Relaxed structures from a DFT study of an O vacancy near the interface of Al2O3 on 4H-SiC(0001)

They can include metastable forms and reference structures, such as a clean host or a free molecule. Learned potentials proposed many of the starting structures, and made any amorphous part.

A periodic cell (Al50C75H4O80Si75, charge +1, net moment 1 μB), relaxed in r2SCAN:
284
Lattice="11.0974 0 0 -0.4268 11.0892 0 0.2194 0.2714 24.2736" pbc="T T T"
C 8.166 0.791 0.141
C 10.312 3.065 0.204
C 7.31 3.743 0.215
C 4.272 4.432 0.172
C 6.474 6.656 0.246
C 0.426 8.201 0.188
C 5.573 9.627 0.181
C 0.052 0.074 0.293
C 5.167 1.511 0.317
C 1.274 5.22 0.336
C 3.417 7.502 0.258
C 8.66 8.907 0.28
C 2.583 10.468 0.298
C 2.205 2.324 0.372
C 9.448 5.972 0.419
Si 6.474 0.26 0.814
Si 8.597 2.514 0.796
Si 5.601 3.265 0.839
Si 4.729 6.181 0.766
Si 1.688 7.001 0.84
Si 6.878 8.399 0.805
Si 0.448 1.827 0.873
Si 7.723 5.445 0.908
Si 3.914 9.195 0.9
Si 0.864 9.884 0.885
Si 8.992 10.674 0.863
Si 3.484 1.065 0.986
Si 2.624 4.046 0.987
Si 10.693 4.728 1.031
Si 9.905 7.69 0.982
C 6.464 0.286 2.733
C 8.595 2.512 2.731
C 4.73 6.214 2.709
C 6.898 8.43 2.727
C 3.469 1.048 2.829
C 0.484 1.79 2.773
C 5.599 3.26 2.751
C 2.61 4.015 2.838
C 7.728 5.462 2.796
C 1.744 6.952 2.76
C 9.877 7.693 2.842
C 3.886 9.186 2.777
C 0.909 9.909 2.779
C 9.018 10.656 2.764
C 10.713 4.728 2.87
Si 1.751 0.544 3.412
Si 9.863 1.291 3.394
Si 6.886 2.018 3.368
Si 3.908 2.78 3.43
Si 8.993 4.224 3.433
Si 6.015 4.985 3.392
Si 3.042 5.748 3.409
Si 8.156 7.193 3.413
Si 5.181 7.933 3.366
Si 2.183 8.674 3.405
Si 10.294 9.426 3.42
Si 7.312 10.15 3.386
Si 4.339 10.896 3.412
Si 0.905 3.499 3.451
Si 0.057 6.464 3.453
C 1.759 0.54 5.305
C 9.866 1.286 5.299
C 6.88 2.015 5.284
C 3.902 2.765 5.317
C 0.912 3.497 5.332
C 9.007 4.232 5.325
C 6.023 4.982 5.299
C 3.048 5.73 5.309
C 0.06 6.458 5.336
C 8.158 7.195 5.314
C 5.179 7.931 5.283
C 2.191 8.672 5.304
C 10.297 9.421 5.312
C 7.309 10.145 5.292
C 4.328 10.89 5.302
Si 6.461 0.287 5.92
Si 3.472 1.032 5.919
Si 0.478 1.768 5.927
Si 8.578 2.508 5.931
Si 5.612 3.257 5.926
Si 2.624 4.001 5.931
Si 10.722 4.729 5.941
Si 7.731 5.471 5.939
Si 4.755 6.213 5.935
Si 1.769 6.952 5.942
Si 9.867 7.692 5.936
Si 6.879 8.424 5.935
Si 3.903 9.163 5.924
Si 0.91 9.902 5.926
Si 9.012 10.648 5.924
C 6.455 0.28 7.813
C 3.475 1.03 7.805
C 0.483 1.763 7.813
C 8.574 2.505 7.827
C 5.614 3.256 7.822
C 2.626 3.994 7.822
C 10.728 4.724 7.83
C 7.746 5.469 7.838
C 4.76 6.206 7.839
C 1.774 6.942 7.831
C 9.871 7.688 7.824
C 6.878 8.418 7.838
C 3.902 9.163 7.825
C 0.914 9.89 7.815
C 9.012 10.644 7.817
Si 5.189 1.525 8.431
Si 2.199 2.263 8.416
Si 10.288 2.992 8.424
Si 1.342 5.218 8.448
Si 2.617 10.396 8.442
Si 10.73 11.118 8.428
Si 8.147 0.774 8.451
Si 7.31 3.757 8.477
Si 4.334 4.478 8.461
Si 9.456 5.966 8.468
Si 6.471 6.688 8.488
Si 3.481 7.442 8.462
Si 0.483 8.163 8.451
Si 8.587 8.917 8.458
Si 5.605 9.65 8.483
C 5.188 1.529 10.306
C 2.203 2.266 10.319
C 10.28 2.978 10.311
C 0.495 8.147 10.348
C 8.589 8.922 10.343
C 2.612 10.406 10.345
C 10.738 11.105 10.324
C 8.13 0.768 10.356
C 7.312 3.765 10.407
C 4.327 4.466 10.386
C 1.349 5.206 10.356
C 9.488 5.968 10.368
C 6.486 6.668 10.399
C 3.48 7.44 10.366
C 5.598 9.64 10.413
Si 0.488 1.752 10.839
Si 3.49 1.049 10.907
Si 8.564 2.487 10.905
Si 2.614 3.979 10.924
Si 10.742 4.696 10.942
Si 0.915 9.866 10.943
Si 9.01 10.647 10.933
Si 6.419 0.285 11.012
Si 5.607 3.23 10.998
Si 4.765 6.203 10.974
Si 1.78 6.924 10.964
Si 9.877 7.711 10.986
Si 6.894 8.399 11.03
Si 3.878 9.167 10.987
Si 7.815 5.486 11.069
H 0.55 1.791 12.343
H 4.668 6.168 12.481
O 3.603 1.144 12.573
O 8.495 2.461 12.578
O 2.562 3.937 12.635
O 10.787 4.472 12.569
O 1.915 6.908 12.63
O 9.785 7.894 12.64
O 6.954 8.237 12.626
O 3.7 9.314 12.643
O 0.877 9.658 12.586
O 9.12 10.775 12.559
O 6.21 0.384 12.666
O 5.543 3.112 12.667
O 8.148 5.557 12.702
Al 4.167 10.946 13.467
Al 9.243 4.142 13.65
Al 8.209 7.535 13.619
Al 9.672 1.138 13.729
Al 3.831 2.765 13.695
Al 0.903 3.379 13.742
Al 1.999 8.586 13.686
Al 10.281 9.499 13.709
Al 6.889 2.23 13.755
Al 2.705 5.656 13.883
O 10.403 2.73 14.201
O 10.636 11.229 14.313
O 2.109 2.122 14.461
O 8.105 1.077 14.643
O 7.655 3.743 14.606
O 8.782 9.009 14.625
O 2.681 10.415 14.603
O 5.122 1.676 14.663
O 3.953 4.429 14.664
O 1.296 4.874 14.689
O 2.955 7.265 14.746
O 0.472 8.676 14.794
Al 1.597 0.425 14.877
O 9.686 5.277 15.045
O 7.631 6.925 15.23
Al 7.799 5.199 15.655
Al 0.135 5.472 15.853
Al 3.841 9.615 15.998
Al 8.165 8.568 16.223
Al 8.274 0.947 16.364
Al 5.134 1.461 16.416
Al 4.422 4.47 16.374
Al 2.845 7.216 16.511
Al 0.381 8.573 16.615
O 0.658 11.001 16.57
O 6.168 4.653 16.741
O 0.99 6.819 16.721
O 9.832 1.825 16.822
O 2.272 8.986 16.762
O 4.476 8.019 16.903
O 6.797 1.869 16.964
O 7.574 10.358 16.995
O 3.778 11.133 16.983
O 4.173 2.817 17.085
O 9.714 8.54 17.135
O 3.201 5.543 17.188
O 8.604 4.916 17.319
O 0.259 4.497 17.41
Al 0.149 1.003 17.737
O 7.268 7.59 17.677
Al 9.901 3.471 17.762
Al 1.997 10.58 17.755
Al 7.048 3.476 17.858
O 1.964 1.203 18.338
Al 1.761 5.22 18.275
Al 8.533 6.496 18.327
Al 5.598 7.824 18.252
Al 3.364 2.251 18.546
O 0.572 9.093 18.56
O 8.514 2.935 18.765
Al 7.146 10.309 18.756
O 9.744 11.113 18.792
O 5.558 9.524 18.889
O 10.86 2.423 19.023
Al 9.891 9.113 18.994
O 2.39 3.653 19.13
O 2.724 10.032 19.246
O 9.809 7.193 19.331
O 4.665 1.258 19.418
O 6.047 3.624 19.403
O 7.403 0.79 19.607
Al 9.164 1.446 19.558
O 1.643 6.436 19.603
O 5.3 6.562 19.575
Al 4.317 10.536 19.632
O 8.167 9.239 19.66
O 8.011 5.615 19.759
Al 1.765 8.503 19.792
Al 1.109 2.818 20.064
Al 6.371 5.234 20.055
Al 5.955 2.117 20.428
O 3.31 8.164 20.612
Al 9.42 6.314 20.889
O 1.569 1.356 21.029
O 10.187 9.66 20.993
O 0.649 4.15 21.119
Al 4.364 6.971 21.153
O 9.686 1.215 21.283
Al 1.482 5.809 21.354
Al 8.497 9.185 21.449
O 4.493 10.362 21.405
O 1.347 9.231 21.483
Al 10.787 11.317 21.484
O 4.432 2.575 21.592
O 3.4 5.489 21.596
O -0.06 6.888 21.673
O 8.291 7.397 21.737
O 7.227 2.374 21.784
O 6.424 5.193 21.855
O 5.731 7.935 21.879
O 9.252 4.71 21.972
Al 3.006 9.372 22.04
O 7.274 10.403 21.978
Al 3.02 1.446 22.132
Al 8.274 0.975 22.415
Al 7.667 3.988 22.522
Al -0.014 8.563 22.497
Al 5.745 9.661 22.482
Al 3.931 4.083 22.611
Al 6.881 6.831 22.604
Al 10.839 4.176 22.697
O 0.424 0.314 23.143
O 3.5 8.029 23.089
O 9.343 9.16 23.142
O 2.787 10.971 23.053
O 2.607 2.822 23.169
O 1.2 5.247 23.173
H 5.366 1.773 23.496
H 9.715 6.29 23.604

A periodic cell (Al50C75H4O80Si75, charge +2), relaxed in r2SCAN:
284
Lattice="11.0974 0 0 -0.4268 11.0892 0 0.2194 0.2714 24.2736" pbc="T T T"
C 8.165 0.792 0.145
C 10.31 3.065 0.206
C 7.31 3.744 0.212
C 4.272 4.432 0.174
C 6.473 6.658 0.248
C 0.425 8.201 0.191
C 5.57 9.629 0.178
C 0.052 0.074 0.299
C 5.166 1.512 0.318
C 1.272 5.22 0.338
C 3.419 7.5 0.269
C 8.658 8.909 0.283
C 2.584 10.466 0.306
C 2.204 2.323 0.37
C 9.447 5.973 0.419
Si 6.472 0.259 0.816
Si 8.595 2.515 0.798
Si 5.602 3.265 0.84
Si 4.73 6.18 0.772
Si 1.688 7.001 0.845
Si 6.875 8.401 0.806
Si 0.448 1.827 0.875
Si 7.722 5.445 0.909
Si 3.915 9.195 0.907
Si 0.864 9.885 0.89
Si 8.991 10.675 0.868
Si 3.485 1.065 0.989
Si 2.623 4.045 0.986
Si 10.691 4.729 1.034
Si 9.903 7.691 0.986
C 6.463 0.286 2.734
C 8.594 2.513 2.731
C 4.731 6.214 2.712
C 6.898 8.431 2.727
C 3.469 1.049 2.831
C 0.484 1.792 2.774
C 5.599 3.261 2.751
C 2.61 4.016 2.837
C 7.728 5.462 2.796
C 1.743 6.953 2.762
C 9.876 7.694 2.844
C 3.887 9.187 2.781
C 0.909 9.909 2.781
C 9.018 10.658 2.765
C 10.711 4.729 2.871
Si 1.751 0.546 3.412
Si 9.862 1.293 3.394
Si 6.886 2.018 3.368
Si 3.909 2.781 3.428
Si 0.904 3.501 3.45
Si 8.992 4.225 3.433
Si 6.015 4.986 3.392
Si 3.042 5.749 3.408
Si 8.155 7.194 3.412
Si 5.182 7.934 3.366
Si 2.182 8.675 3.406
Si 10.294 9.427 3.421
Si 7.311 10.151 3.386
Si 4.339 10.897 3.413
Si 0.056 6.465 3.453
C 1.759 0.543 5.304
C 9.866 1.288 5.299
C 6.88 2.016 5.285
C 3.903 2.767 5.315
C 0.912 3.498 5.331
C 9.006 4.232 5.326
C 6.024 4.983 5.3
C 3.048 5.732 5.308
C 0.06 6.459 5.336
C 8.158 7.196 5.313
C 5.18 7.932 5.283
C 2.191 8.673 5.304
C 10.297 9.423 5.313
C 7.309 10.146 5.293
C 4.329 10.891 5.303
Si 6.461 0.288 5.918
Si 3.473 1.035 5.913
Si 0.477 1.77 5.922
Si 8.577 2.508 5.929
Si 5.613 3.258 5.923
Si 2.625 4.003 5.924
Si 10.721 4.73 5.937
Si 7.731 5.472 5.937
Si 4.756 6.214 5.932
Si 1.769 6.953 5.937
Si 9.867 7.693 5.932
Si 6.88 8.425 5.932
Si 3.903 9.164 5.918
Si 0.91 9.904 5.922
Si 9.012 10.65 5.922
C 6.454 0.28 7.815
C 3.476 1.034 7.802
C 0.482 1.766 7.81
C 8.572 2.506 7.83
C 5.616 3.258 7.822
C 2.628 3.997 7.816
C 10.727 4.725 7.827
C 7.747 5.472 7.838
C 4.762 6.208 7.839
C 1.774 6.943 7.829
C 9.871 7.69 7.822
C 6.879 8.419 7.837
C 3.903 9.163 7.821
C 0.916 9.894 7.812
C 9.012 10.647 7.819
Si 5.191 1.528 8.425
Si 2.197 2.269 8.402
Si 10.286 2.994 8.42
Si 1.341 5.216 8.437
Si 0.484 8.166 8.44
Si 2.621 10.398 8.429
Si 10.731 11.122 8.422
Si 8.146 0.775 8.45
Si 7.312 3.761 8.475
Si 4.334 4.481 8.454
Si 9.457 5.968 8.462
Si 6.472 6.691 8.486
Si 3.482 7.443 8.454
Si 8.587 8.92 8.453
Si 5.604 9.648 8.476
C 5.189 1.532 10.305
C 2.197 2.276 10.305
C 10.277 2.979 10.311
C 1.347 5.201 10.347
C 0.5 8.152 10.339
C 8.59 8.925 10.341
C 2.62 10.414 10.335
C 10.741 11.11 10.323
C 8.125 0.767 10.366
C 7.315 3.771 10.409
C 4.328 4.468 10.383
C 9.492 5.972 10.365
C 6.487 6.672 10.404
C 3.479 7.441 10.364
C 5.594 9.633 10.409
Si 0.489 1.759 10.831
Si 3.481 1.065 10.873
Si 8.562 2.49 10.903
Si 2.616 3.982 10.916
Si 10.741 4.697 10.937
Si 1.777 6.916 10.933
Si 0.926 9.873 10.923
Si 9.012 10.649 10.926
Si 6.41 0.273 11.003
Si 5.611 3.235 10.987
Si 4.765 6.203 10.97
Si 9.882 7.716 10.97
Si 6.898 8.402 11.031
Si 3.875 9.166 10.976
Si 7.819 5.495 11.068
H 0.565 1.81 12.34
H 4.655 6.167 12.48
O 3.558 1.178 12.554
O 8.496 2.467 12.581
O 2.569 3.935 12.64
O 10.792 4.476 12.569
O 1.907 6.877 12.608
O 9.806 7.91 12.628
O 6.967 8.255 12.632
O 0.925 9.67 12.571
O 9.138 10.775 12.559
O 6.161 0.324 12.661
O 5.548 3.116 12.659
O 8.162 5.583 12.704
O 3.672 9.32 12.655
Al 4.102 11.001 13.366
Al 9.255 4.162 13.647
Al 8.232 7.534 13.604
Al 1.996 8.485 13.605
Al 9.683 1.15 13.719
Al 3.859 2.785 13.699
Al 0.91 3.355 13.735
Al 10.29 9.531 13.657
Al 6.906 2.283 13.767
Al 2.707 5.616 13.867
O 10.404 2.738 14.206
O 11.103 0.159 14.289
O 2.128 2.103 14.491
O 8.113 1.084 14.634
O 5.18 1.711 14.646
O 7.656 3.774 14.594
O 8.827 9.01 14.624
O 3.96 4.426 14.672
O 1.301 4.847 14.692
O 2.938 7.242 14.729
O 0.515 8.714 14.724
O 2.924 10.471 14.741
Al 1.618 0.417 14.923
O 9.681 5.289 15.054
O 7.636 6.949 15.224
Al 7.786 5.219 15.649
Al 0.134 5.445 15.849
Al 8.169 8.582 16.212
Al 3.711 9.649 16.228
Al 8.298 0.974 16.358
Al 5.268 1.523 16.403
Al 4.418 4.46 16.387
Al 2.786 7.192 16.487
Al 0.308 8.558 16.492
O 0.939 6.847 16.643
O 0.561 10.926 16.584
O 6.154 4.688 16.747
O 9.838 1.866 16.812
O 2.169 8.991 16.812
O 6.899 1.979 16.947
O 4.426 8.065 16.878
O 7.572 10.37 16.973
O 4.299 11.071 16.969
O 4.18 2.787 17.072
O 9.716 8.558 17.137
O 3.173 5.542 17.188
O 8.578 4.904 17.326
O 0.268 4.512 17.427
Al 11.196 1.032 17.723
O 7.25 7.596 17.659
Al 9.917 3.483 17.795
Al 7.11 3.549 17.882
Al 1.645 10.406 17.976
Al 5.579 7.816 18.248
O 1.959 1.113 18.305
Al 1.784 5.154 18.316
Al 8.504 6.503 18.333
Al 3.358 2.177 18.516
O 0.536 9.117 18.677
Al 7.127 10.306 18.738
O 8.552 2.966 18.825
O 9.715 11.123 18.777
O 5.567 9.48 18.917
O 10.897 2.415 19.01
Al 9.852 9.114 19.024
O 2.395 3.587 19.117
O 2.761 9.942 19.205
O 9.792 7.194 19.321
O 4.641 1.245 19.425
O 6.053 3.628 19.398
O 7.383 0.792 19.58
Al 9.138 1.44 19.579
O 1.638 6.409 19.598
O 5.27 6.559 19.567
Al 4.323 10.529 19.599
O 8.145 9.241 19.659
O 7.983 5.626 19.756
Al 1.74 8.419 19.862
Al 1.111 2.803 20.094
Al 6.345 5.238 20.063
Al 5.943 2.121 20.422
O 3.271 8.117 20.666
Al 9.419 6.316 20.89
O 1.581 1.332 21.022
O 10.165 9.663 20.988
O 0.651 4.145 21.122
Al 4.367 6.96 21.189
O 9.686 1.211 21.287
Al 1.492 5.796 21.379
O 4.474 10.344 21.383
Al 8.48 9.19 21.459
O 1.335 9.258 21.496
Al 10.785 11.306 21.498
O 4.44 2.569 21.593
O 3.398 5.468 21.598
O -0.043 6.905 21.65
O 8.293 7.399 21.738
O 7.23 2.374 21.773
O 6.414 5.198 21.859
O 5.737 7.935 21.875
O 9.252 4.718 21.963
O 7.261 10.413 21.972
Al 3.033 1.435 22.137
Al 3.001 9.369 22.058
Al 8.269 0.979 22.427
Al 7.664 3.989 22.52
Al -0.021 8.568 22.514
Al 5.733 9.666 22.476
Al 3.939 4.069 22.621
Al 6.884 6.834 22.611
Al 10.831 4.174 22.703
O 3.508 8.02 23.099
O 9.338 9.166 23.143
O 2.798 10.967 23.061
O 0.429 0.319 23.15
O 2.607 2.816 23.165
O 1.19 5.252 23.175
H 5.37 1.771 23.496
H 9.713 6.29 23.603

A periodic cell (Al50C75H4O80Si75), relaxed in r2SCAN:
284
Lattice="11.0974 0 0 -0.4268 11.0892 0 0.2194 0.2714 24.2736" pbc="T T T"
C 8.158 0.787 0.138
C 10.309 3.06 0.199
C 7.304 3.74 0.213
C 4.261 4.426 0.171
C 6.466 6.65 0.242
C 0.42 8.196 0.189
C 5.567 9.622 0.18
C 0.043 0.074 0.293
C 5.159 1.504 0.318
C 1.271 5.212 0.333
C 3.412 7.5 0.254
C 8.655 8.903 0.279
C 2.572 10.463 0.289
C 2.193 2.319 0.384
C 9.442 5.967 0.417
Si 6.468 0.254 0.812
Si 8.593 2.51 0.79
Si 5.594 3.26 0.834
Si 4.722 6.177 0.761
Si 1.683 6.995 0.835
Si 6.872 8.393 0.801
Si 0.438 1.823 0.882
Si 7.717 5.44 0.905
Si 3.906 9.191 0.895
Si 0.857 9.879 0.881
Si 8.984 10.67 0.861
Si 3.476 1.058 0.984
Si 2.617 4.041 0.995
Si 10.688 4.722 1.022
Si 9.899 7.685 0.98
C 6.459 0.279 2.732
C 8.591 2.506 2.728
C 5.593 3.254 2.747
C 4.725 6.209 2.706
C 6.894 8.424 2.723
C 3.463 1.04 2.828
C 0.478 1.785 2.779
C 2.607 4.009 2.843
C 7.724 5.456 2.793
C 1.741 6.945 2.757
C 9.872 7.687 2.84
C 3.881 9.182 2.773
C 0.904 9.904 2.776
C 9.013 10.652 2.762
C 10.709 4.722 2.865
Si 1.746 0.538 3.415
Si 9.858 1.285 3.396
Si 6.883 2.012 3.366
Si 3.904 2.772 3.43
Si 8.99 4.219 3.429
Si 6.01 4.979 3.389
Si 3.038 5.742 3.41
Si 0.053 6.458 3.45
Si 8.152 7.187 3.411
Si 5.176 7.928 3.363
Si 2.178 8.669 3.403
Si 10.29 9.42 3.419
Si 7.307 10.144 3.385
Si 4.335 10.889 3.412
Si 0.9 3.494 3.453
C 1.757 0.532 5.305
C 9.865 1.279 5.299
C 6.878 2.008 5.28
C 3.9 2.756 5.315
C 0.909 3.489 5.332
C 9.005 4.225 5.32
C 6.02 4.975 5.295
C 3.045 5.722 5.308
C 0.057 6.451 5.332
C 8.155 7.189 5.309
C 5.176 7.925 5.28
C 2.188 8.665 5.302
C 10.295 9.415 5.311
C 7.307 10.138 5.29
C 4.326 10.882 5.301
Si 6.458 0.281 5.922
Si 3.47 1.024 5.924
Si 0.478 1.76 5.931
Si 8.576 2.5 5.929
Si 5.61 3.248 5.925
Si 2.622 3.991 5.934
Si 10.72 4.722 5.941
Si 7.729 5.464 5.935
Si 4.752 6.206 5.933
Si 1.766 6.944 5.942
Si 9.865 7.685 5.935
Si 6.876 8.418 5.934
Si 3.899 9.156 5.927
Si 0.908 9.894 5.93
Si 9.01 10.641 5.926
C 6.453 0.272 7.812
C 3.475 1.019 7.807
C 0.486 1.753 7.815
C 8.575 2.497 7.819
C 5.614 3.246 7.817
C 2.626 3.981 7.821
C 10.728 4.716 7.826
C 7.747 5.462 7.828
C 4.759 6.199 7.831
C 1.772 6.933 7.826
C 9.869 7.681 7.82
C 6.876 8.412 7.833
C 3.899 9.156 7.826
C 0.914 9.881 7.816
C 9.011 10.637 7.814
Si 5.187 1.515 8.439
Si 2.204 2.249 8.431
Si 10.289 2.982 8.424
Si 1.344 5.208 8.448
Si 10.729 11.108 8.431
Si 8.146 0.768 8.453
Si 7.313 3.749 8.468
Si 4.334 4.47 8.458
Si 9.456 5.959 8.464
Si 6.47 6.68 8.483
Si 3.479 7.432 8.462
Si 0.482 8.152 8.455
Si 8.585 8.91 8.459
Si 5.602 9.642 8.488
Si 2.615 10.389 8.457
C 5.19 1.52 10.308
C 2.213 2.247 10.335
C 10.284 2.967 10.305
C 1.356 5.194 10.349
C 0.493 8.132 10.347
C 8.586 8.916 10.341
C 10.735 11.094 10.32
C 8.129 0.765 10.353
C 7.32 3.759 10.382
C 4.33 4.458 10.371
C 9.491 5.959 10.359
C 6.487 6.659 10.387
C 3.48 7.427 10.357
C 5.594 9.631 10.411
C 2.608 10.397 10.36
Si 0.492 1.739 10.845
Si 8.565 2.486 10.905
Si 2.621 3.966 10.928
Si 10.75 4.687 10.932
Si 9.006 10.644 10.934
Si 6.419 0.278 11.027
Si 3.509 1.031 10.964
Si 5.618 3.227 10.978
Si 4.766 6.193 10.966
Si 1.783 6.913 10.974
Si 9.872 7.702 10.989
Si 6.89 8.39 11.027
Si 3.872 9.151 10.993
Si 0.905 9.851 10.953
Si 7.816 5.475 11.057
H 0.541 1.764 12.344
H 4.681 6.163 12.469
O 3.667 1.115 12.62
O 8.499 2.491 12.576
O 5.576 3.155 12.633
O 2.58 3.922 12.631
O 10.808 4.466 12.553
O 1.916 6.895 12.631
O 9.764 7.883 12.64
O 6.946 8.218 12.62
O 3.69 9.264 12.638
O 0.824 9.63 12.585
O 9.107 10.781 12.555
O 6.227 0.357 12.665
O 8.146 5.535 12.682
Al 9.262 4.149 13.63
Al 8.198 7.536 13.63
Al 4.262 10.802 13.559
Al 9.665 1.146 13.728
Al 3.865 2.783 13.688
Al 1.98 8.635 13.736
Al 10.268 9.49 13.724
Al 6.884 2.309 13.799
Al 0.926 3.385 13.752
Al 2.714 5.687 13.901
O 10.421 2.732 14.189
O 10.608 11.222 14.324
O 2.116 2.131 14.467
O 8.104 1.109 14.639
O 7.707 3.776 14.641
O 8.761 9.018 14.628
O 2.516 10.362 14.559
O 5.198 1.926 14.682
O 3.976 4.479 14.656
O 1.315 4.881 14.684
O 2.942 7.285 14.752
O 0.418 8.622 14.817
Al 1.57 0.439 14.882
O 9.735 5.304 14.973
O 7.642 6.921 15.239
Al 7.915 5.222 15.703
Al 0.15 5.466 15.853
Al 3.884 9.723 15.94
Al 8.159 8.573 16.232
Al 5.099 1.372 16.334
Al 8.271 0.925 16.351
Al 4.483 4.468 16.36
Al 2.903 7.254 16.515
Al 0.392 8.523 16.633
O 0.633 11.059 16.587
O 9.804 1.848 16.827
O 6.254 4.604 16.803
O 1.028 6.784 16.767
O 2.272 8.994 16.767
O 4.494 8.043 16.923
O 6.742 1.727 16.979
O 7.639 10.346 17.011
O 3.6 11.212 17.023
O 4.243 2.816 17.092
O 3.266 5.557 17.177
O 9.71 8.455 17.162
O 8.864 5.133 17.289
O 0.335 4.44 17.368
Al 11.215 1.048 17.73
Al 9.873 3.56 17.736
O 7.283 7.628 17.687
Al 1.953 10.583 17.764
Al 6.861 3.281 17.883
Al 1.795 5.24 18.226
Al 5.617 7.853 18.248
Al 8.641 6.614 18.31
O 1.89 1.26 18.402
Al 3.363 2.236 18.502
O 0.574 9.117 18.551
O 8.437 2.999 18.666
Al 7.16 10.338 18.759
O 9.754 11.152 18.818
O 5.564 9.562 18.889
O 10.775 2.494 19.045
Al 9.908 9.162 19.029
O 2.42 3.67 19.105
O 2.69 10.066 19.278
O 9.852 7.282 19.413
O 4.644 1.265 19.45
Al 9.143 1.52 19.532
O 6.006 3.615 19.459
O 7.423 0.822 19.605
O 1.655 6.446 19.594
O 5.341 6.562 19.559
Al 4.3 10.543 19.633
O 8.074 5.663 19.724
O 8.175 9.27 19.677
Al 1.781 8.487 19.771
Al 1.122 2.809 19.992
Al 6.442 5.247 20.009
Al 5.87 2.141 20.502
O 3.358 8.176 20.57
Al 9.424 6.325 20.897
O 1.528 1.371 21.035
O 10.199 9.699 21.013
O 0.678 4.135 21.103
Al 4.388 6.956 21.101
O 9.647 1.265 21.284
Al 1.482 5.801 21.334
O 4.495 10.367 21.411
Al 11.164 0.285 21.485
O 1.361 9.142 21.478
Al 8.505 9.195 21.456
O 4.387 2.574 21.627
O 3.402 5.5 21.588
O 11.035 6.856 21.708
O 7.183 2.376 21.811
O 6.461 5.203 21.824
O 8.297 7.408 21.758
O 5.729 7.928 21.874
O 9.259 4.692 21.968
Al 3.014 9.358 22.017
O 7.27 10.401 21.987
Al 2.961 1.442 22.14
Al 8.246 0.982 22.407
Al 7.667 3.993 22.52
Al -0.008 8.549 22.495
Al 5.741 9.651 22.477
Al 3.885 4.089 22.616
Al 6.88 6.829 22.596
Al 10.856 4.154 22.674
O 2.761 10.961 23.043
O 0.417 0.347 23.143
O 3.503 8.04 23.09
O 9.35 9.17 23.147
O 2.571 2.819 23.184
O 1.22 5.221 23.171
H 5.352 1.764 23.498
H 9.713 6.281 23.603
